Relaxed structures from a DFT study of B substituting for Si at the Σ5 (210)[001] symmetric tilt grain boundary in fluorite NiSi2

They can include metastable forms and reference structures, such as a clean host or a free molecule. Learned potentials proposed many of the starting structures, and made any amorphous part.

A slab (84 Ni and 168 Si atoms), relaxed in r2SCAN with the first 42 atoms held:
252
Lattice="10.7722 0 0 5.3861 12.0437 0 0 0 38.74" pbc="T T F"
Si 4.012 5.509 17.195
Si 6.872 5.541 17.186
Si 9.374 5.605 17.165
Si 12.158 5.59 17.237
Si 12.091 11.531 17.195
Si 6.681 11.626 17.165
Si 9.465 11.612 17.237
Si 14.951 11.562 17.186
Ni 5.518 3.776 17.561
Ni 10.69 3.77 17.592
Ni 7.997 9.792 17.592
Ni 13.597 9.798 17.561
Si 9.658 1.778 18.172
Si 6.965 7.8 18.172
Si 6.601 1.78 18.279
Si 3.908 7.803 18.279
Si 2.777 2.06 18.673
Si 10.856 8.082 18.673
Si 12.164 4.05 19.293
Si 4.039 4.059 19.288
Ni 2.717 5.968 19.281
Si 9.471 10.072 19.293
Si 12.118 10.081 19.288
Ni 10.796 11.989 19.281
Si 9.286 4.133 19.361
Si 6.593 10.155 19.361
Si 6.804 3.947 19.474
Si 14.883 9.969 19.474
Ni 10.624 0.05 19.753
Ni 7.931 6.073 19.753
Si 1.223 1.742 20.458
Si 4.324 1.721 20.476
Ni 6.716 1.801 20.549
Si 9.167 1.834 20.487
Si 12.403 7.743 20.476
Ni 4.023 7.823 20.549
Si 9.302 7.764 20.458
Si 6.474 7.856 20.487
Ni 10.736 3.636 21.116
Ni 8.043 9.658 21.116
Ni 5.267 3.76 21.173
Ni 13.346 9.782 21.173
Si 9.518 1.738 6.508
Si 6.823 7.759 6.507
Si 1.122 2.016 6.762
Si 9.199 8.04 6.764
Ni 8.138 5.953 7.137
Ni 5.445 11.974 7.137
Si 9.698 4.136 7.478
Si 6.624 4.195 7.548
Si 7.006 10.157 7.478
Si 14.702 10.217 7.548
Si 4.1 4.177 7.63
Si 12.179 10.199 7.63
Ni 12.172 4.109 7.698
Ni 9.482 10.133 7.698
Ni 8.036 2.37 8.143
Ni 5.343 8.392 8.143
Ni 2.887 2.253 8.202
Ni 10.966 8.275 8.202
Si 4.14 0.369 8.55
Si 12.219 6.391 8.549
Si 6.697 0.511 8.589
Si 4.004 6.532 8.589
Si 1.442 0.541 8.798
Si 9.409 0.557 8.764
Si 6.715 6.579 8.765
Si 9.521 6.562 8.798
Ni 5.394 4.839 9.513
Ni 10.762 4.782 9.516
Ni 8.069 10.803 9.515
Ni 13.473 10.861 9.513
Si 1.409 3.006 9.841
Si 9.489 9.028 9.841
Si 6.738 3.007 9.899
Si 9.412 2.984 9.894
Si 4.044 9.028 9.899
Si 6.719 9.006 9.894
Si 4.094 2.991 9.951
Si 12.173 9.013 9.951
Ni 5.423 1.168 10.507
Ni 13.502 7.19 10.507
Ni 10.792 1.21 10.558
Ni 8.099 7.232 10.558
Si 4.044 5.434 11.184
Si 6.761 5.442 11.184
Si 9.428 5.426 11.175
Si 12.161 5.429 11.155
Si 6.735 11.448 11.175
Si 9.468 11.451 11.155
Si 12.123 11.456 11.184
Si 14.84 11.464 11.184
Ni 8.085 3.612 11.747
Ni 5.392 9.634 11.747
Ni 2.723 3.621 11.784
Ni 10.803 9.643 11.784
Si 1.362 1.839 12.322
Si 4.072 1.802 12.291
Si 6.748 1.8 12.296
Si 9.443 1.827 12.322
Si 4.055 7.822 12.296
Si 6.75 7.848 12.322
Si 12.151 7.824 12.291
Si 9.442 7.861 12.322
Ni 2.72 0.042 12.957
Ni 8.093 0.036 12.978
Ni 5.4 6.058 12.978
Ni 10.799 6.064 12.957
Si 6.737 4.248 13.523
Si 9.455 4.26 13.517
Si 6.762 10.282 13.517
Si 14.816 10.27 13.523
Si 4.058 4.247 13.581
Si 12.137 4.255 13.565
Si 9.444 10.277 13.565
Si 12.137 10.269 13.581
Ni 5.41 2.418 14.076
Ni 10.777 2.451 14.102
Ni 13.489 8.44 14.076
Ni 8.084 8.473 14.102
Si 1.379 0.691 14.747
Si 9.43 0.666 14.745
Si 6.737 6.688 14.745
Si 9.458 6.713 14.747
Si 6.757 0.646 14.756
Si 4.04 0.672 14.777
Si 4.064 6.668 14.756
Si 12.119 6.694 14.777
Ni 8.098 4.904 15.271
Ni 5.405 10.926 15.271
Ni 2.702 4.897 15.369
Ni 10.782 10.919 15.369
Si 4.08 3.053 15.94
Si 6.773 3.056 15.857
Si 9.422 3.098 15.859
Si 4.08 9.078 15.856
Si 6.729 9.12 15.859
Si 12.159 9.075 15.94
Si 12.106 3.087 15.955
Si 9.413 9.109 15.955
Ni 2.688 1.305 16.555
Ni 8.096 1.273 16.565
Ni 5.403 7.295 16.565
Ni 10.767 7.327 16.555
Si 12.158 5.447 21.507
Si 4.003 5.647 21.487
Si 9.465 11.469 21.507
Si 12.082 11.669 21.487
Si 9.384 5.471 21.585
Si 6.691 11.493 21.585
Si 6.713 5.462 21.666
Si 14.792 11.484 21.666
Ni 2.717 1.214 22.196
Ni 10.797 7.235 22.195
Ni 8.159 1.227 22.424
Ni 5.466 7.249 22.424
Si 1.357 3.009 22.842
Si 6.723 3.003 22.782
Si 9.436 9.031 22.841
Si 14.802 9.025 22.782
Si 4.019 3.029 22.877
Si 9.466 3.024 22.934
Si 6.773 9.045 22.934
Si 12.098 9.051 22.877
Ni 8.107 4.829 23.441
Ni 2.675 4.864 23.363
Ni 5.414 10.851 23.441
Ni 10.754 10.886 23.363
Si 1.392 0.592 24.016
Si 4.041 0.616 24.005
Si 9.471 6.614 24.016
Si 12.12 6.638 24.005
Si 6.74 0.587 24.078
Si 9.475 0.588 24.109
Si 4.047 6.609 24.078
Si 6.782 6.61 24.109
Ni 5.391 2.39 24.642
Ni 13.47 8.412 24.643
Ni 10.854 2.384 24.69
Ni 8.161 8.406 24.69
Si 4.052 4.208 25.194
Si 6.743 4.176 25.232
Si 9.464 4.187 25.24
Si 12.164 4.214 25.22
Si 6.771 10.209 25.24
Si 9.472 10.236 25.22
Si 12.131 10.23 25.194
Si 14.823 10.198 25.232
Ni 10.807 5.999 25.789
Ni 8.114 12.021 25.789
Ni 5.397 5.973 25.869
Ni 13.476 11.995 25.868
Si 4.077 1.763 26.445
Si 12.156 7.785 26.445
Si 1.399 1.752 26.467
Si 6.741 1.771 26.457
Si 9.448 1.75 26.451
Si 4.048 7.793 26.457
Si 6.755 7.772 26.452
Si 9.478 7.774 26.467
Ni 8.101 3.545 27.008
Ni 2.751 3.57 27.003
Ni 5.409 9.567 27.009
Ni 10.831 9.593 27.002
Si 9.429 5.375 27.587
Si 12.167 5.38 27.58
Si 6.736 11.396 27.587
Si 9.474 11.402 27.58
Si 6.753 5.333 27.677
Si 4.074 5.356 27.678
Si 12.153 11.378 27.678
Si 14.832 11.355 27.677
Ni 10.79 1.113 28.19
Ni 5.414 1.153 28.219
Ni 8.098 7.135 28.19
Ni 13.494 7.174 28.22
Si 1.342 2.929 28.802
Si 9.422 8.951 28.802
Si 4.056 2.937 28.888
Si 9.457 2.906 28.851
Si 6.764 8.928 28.852
Si 12.135 8.959 28.888
Si 6.776 2.96 28.96
Si 4.082 8.982 28.96
Ni 10.794 4.745 29.22
Ni 8.101 10.767 29.221
Ni 5.408 4.735 29.41
Ni 13.486 10.757 29.411
Si 3.991 0.483 29.995
Si 6.83 0.523 30.02
Si 4.138 6.544 30.02
Si 12.07 6.505 29.996
Si 9.503 0.483 30.104
Si 6.811 6.505 30.104
Si 1.244 0.376 30.209
Si 9.323 6.397 30.211
Ni 2.588 2.246 30.549
Ni 10.667 8.267 30.548
Ni 8.199 2.316 30.625
Ni 5.506 8.338 30.625
Si 9.601 4.092 31.178
Si 12.048 4.107 31.16
Si 6.909 10.114 31.178
Si 9.356 10.129 31.16
Si 4.054 4.033 31.253
Si 12.132 10.055 31.254
Ni 2.707 5.895 31.626
Ni 10.785 11.918 31.625
Si 6.535 1.864 32.074
Si 3.842 7.885 32.074
Si 4.162 1.767 32.234
Si 12.241 7.79 32.237

A slab (1 B, 84 Ni and 167 Si atoms), relaxed in r2SCAN with the first 42 atoms held:
252
Lattice="10.7722 0 0 5.3861 12.0437 0 0 0 38.74" pbc="T T F"
Si 4.012 5.509 17.195
Si 6.872 5.541 17.186
Si 9.374 5.605 17.165
Si 12.158 5.59 17.237
Si 12.091 11.531 17.195
Si 6.681 11.626 17.165
Si 9.465 11.612 17.237
Si 14.951 11.562 17.186
Ni 5.518 3.776 17.561
Ni 10.69 3.77 17.592
Ni 7.997 9.792 17.592
Ni 13.597 9.798 17.561
Si 9.658 1.778 18.172
Si 6.965 7.8 18.172
Si 6.601 1.78 18.279
Si 3.908 7.803 18.279
Si 2.777 2.06 18.673
Si 10.856 8.082 18.673
Si 12.164 4.05 19.293
Si 4.039 4.059 19.288
Ni 2.717 5.968 19.281
Si 9.471 10.072 19.293
Si 12.118 10.081 19.288
Ni 10.796 11.989 19.281
Si 9.286 4.133 19.361
Si 6.593 10.155 19.361
Si 6.804 3.947 19.474
Si 14.883 9.969 19.474
Ni 10.624 0.05 19.753
Ni 7.931 6.073 19.753
Si 1.223 1.742 20.458
Si 4.324 1.721 20.476
Ni 6.716 1.801 20.549
Si 9.167 1.834 20.487
Si 12.403 7.743 20.476
Ni 4.023 7.823 20.549
Si 9.302 7.764 20.458
Si 6.474 7.856 20.487
Ni 10.736 3.636 21.116
Ni 8.043 9.658 21.116
Ni 5.267 3.76 21.173
Ni 13.346 9.782 21.173
Si 9.517 1.738 6.508
Si 6.824 7.76 6.508
Si 1.12 2.016 6.763
Si 9.199 8.039 6.764
Ni 8.137 5.953 7.137
Ni 5.444 11.975 7.137
Si 9.698 4.136 7.478
Si 6.623 4.195 7.548
Si 7.005 10.157 7.478
Si 14.701 10.217 7.548
Si 4.099 4.177 7.63
Si 12.179 10.199 7.63
Ni 12.173 4.11 7.698
Ni 9.48 10.132 7.698
Ni 8.036 2.37 8.143
Ni 5.342 8.392 8.143
Ni 2.886 2.253 8.203
Ni 10.966 8.275 8.202
Si 4.14 0.369 8.55
Si 12.219 6.391 8.55
Si 6.696 0.511 8.59
Si 4.003 6.533 8.589
Si 1.441 0.541 8.798
Si 9.408 0.557 8.765
Si 6.715 6.579 8.765
Si 9.52 6.562 8.798
Ni 5.393 4.839 9.513
Ni 10.762 4.781 9.516
Ni 8.069 10.803 9.516
Ni 13.472 10.861 9.513
Si 1.409 3.006 9.841
Si 9.488 9.028 9.841
Si 6.737 3.007 9.9
Si 9.411 2.984 9.894
Si 4.044 9.028 9.899
Si 6.718 9.006 9.894
Si 4.093 2.991 9.952
Si 12.172 9.013 9.952
Ni 5.422 1.168 10.507
Ni 13.502 7.19 10.507
Ni 10.792 1.21 10.558
Ni 8.099 7.232 10.558
Si 4.044 5.434 11.185
Si 6.76 5.442 11.184
Si 9.428 5.426 11.175
Si 12.16 5.429 11.154
Si 6.735 11.448 11.175
Si 9.467 11.451 11.155
Si 12.123 11.456 11.185
Si 14.839 11.464 11.185
Ni 8.085 3.612 11.747
Ni 5.392 9.634 11.747
Ni 2.723 3.621 11.784
Ni 10.802 9.643 11.785
Si 1.362 1.839 12.322
Si 4.071 1.802 12.291
Si 6.748 1.8 12.296
Si 9.443 1.827 12.323
Si 4.054 7.822 12.296
Si 6.75 7.848 12.323
Si 12.15 7.824 12.291
Si 9.441 7.861 12.322
Ni 2.719 0.042 12.957
Ni 8.092 0.036 12.978
Ni 5.399 6.058 12.978
Ni 10.799 6.064 12.957
Si 6.737 4.249 13.523
Si 9.454 4.261 13.517
Si 6.761 10.282 13.517
Si 14.816 10.27 13.523
Si 4.057 4.247 13.581
Si 12.136 4.255 13.565
Si 9.443 10.277 13.566
Si 12.137 10.269 13.581
Ni 5.41 2.419 14.076
Ni 10.777 2.452 14.103
Ni 13.489 8.44 14.076
Ni 8.084 8.473 14.102
Si 1.378 0.691 14.747
Si 9.43 0.666 14.745
Si 6.737 6.688 14.745
Si 9.458 6.713 14.747
Si 6.757 0.647 14.756
Si 4.039 0.672 14.777
Si 4.064 6.668 14.756
Si 12.118 6.694 14.777
Ni 8.098 4.904 15.271
Ni 5.404 10.925 15.271
Ni 2.702 4.897 15.369
Ni 10.781 10.92 15.37
Si 4.079 3.054 15.94
Si 6.773 3.056 15.857
Si 9.422 3.098 15.859
Si 4.08 9.077 15.856
Si 6.729 9.12 15.859
Si 12.159 9.075 15.94
Si 12.105 3.088 15.955
Si 9.412 9.11 15.955
Ni 2.688 1.305 16.555
Ni 8.096 1.273 16.565
Ni 5.403 7.295 16.565
Ni 10.767 7.327 16.555
Si 12.16 5.447 21.505
Si 4.002 5.648 21.485
Si 9.457 11.473 21.511
Si 12.082 11.67 21.487
Si 9.382 5.469 21.588
Si 6.691 11.494 21.582
Si 6.713 5.463 21.668
Si 14.791 11.486 21.665
Ni 2.705 1.22 22.201
Ni 10.797 7.234 22.19
Ni 8.158 1.23 22.424
Ni 5.466 7.248 22.432
Si 6.721 3.006 22.785
Si 9.437 9.028 22.838
Si 14.804 9.029 22.777
Si 4.016 3.031 22.877
Si 9.46 3.029 22.938
Si 12.117 3.015 22.853
Si 6.773 9.048 22.932
Si 12.092 9.052 22.87
Ni 8.105 4.83 23.448
Ni 2.676 4.864 23.364
Ni 5.414 10.859 23.437
Ni 10.751 10.887 23.36
Si 1.379 0.607 24.025
Si 4.036 0.619 24
Si 9.475 6.615 24.012
Si 12.118 6.639 23.999
Si 6.736 0.589 24.075
Si 9.473 0.596 24.109
Si 4.047 6.606 24.084
Si 6.777 6.605 24.122
Ni 5.386 2.386 24.64
Ni 13.466 8.416 24.63
Ni 10.826 2.405 24.718
Ni 8.166 8.406 24.683
Si 4.051 4.209 25.201
Si 6.732 4.176 25.238
Si 12.168 4.22 25.222
Si 6.777 10.21 25.228
Si 9.469 10.24 25.219
Si 12.129 10.233 25.185
Si 14.82 10.202 25.219
Si 9.43 4.203 25.272
Ni 10.813 6.011 25.79
Ni 8.113 12.028 25.786
Ni 5.392 5.963 25.895
Ni 13.473 11.997 25.86
Si 4.044 7.79 26.432
Si 6.768 7.763 26.442
Si 12.156 7.801 26.435
Si 1.398 1.755 26.468
Si 4.082 1.768 26.451
Si 6.736 1.773 26.456
Si 9.408 1.767 26.473
Si 9.477 7.78 26.466
Ni 2.759 3.571 27.006
Ni 5.412 9.553 26.982
Ni 10.831 9.612 27.006
Ni 8.031 3.57 27.069
Si 9.423 5.368 27.581
Si 12.175 5.379 27.561
Si 6.74 11.386 27.578
Si 9.489 11.433 27.573
Si 4.05 5.395 27.722
Si 14.837 11.343 27.653
Si 12.16 11.405 27.68
Si 6.675 5.357 27.775
Ni 10.78 1.096 28.178
Ni 5.43 1.199 28.245
Ni 8.107 7.122 28.189
Ni 13.501 7.185 28.209
Si 1.344 2.892 28.787
Si 6.795 8.942 28.802
Si 9.439 8.934 28.805
Si 9.446 2.893 28.852
Si 4.061 2.98 28.899
Si 4.092 8.938 28.902
Si 12.134 8.956 28.868
Si 6.687 3.074 29.088
Ni 10.796 4.713 29.195
Ni 8.128 10.754 29.198
Ni 13.515 10.733 29.392
Ni 5.218 4.937 29.582
Si 12.026 6.503 29.898
B 4.184 6.888 29.851
Si 4.033 0.434 29.995
Si 6.858 0.501 30.021
Si 9.498 0.486 30.091
Si 6.8 6.559 30.099
Si 1.245 0.349 30.189
Si 9.326 6.379 30.209
Ni 2.611 2.167 30.518
Ni 8.195 2.327 30.632
Ni 10.685 8.239 30.561
Ni 5.529 8.389 30.552
Si 12.13 4.098 31.084
Si 9.658 4.093 31.191
Ni 2.985 5.888 31.155
Si 12.198 9.969 31.213
Si 6.924 10.119 31.155
Si 9.357 10.091 31.157
Si 4.044 3.846 31.32
Ni 10.832 11.841 31.625
Si 3.797 7.935 31.809
Si 6.531 1.835 32.068
Si 12.29 7.586 32.194
Si 4.149 1.644 32.277
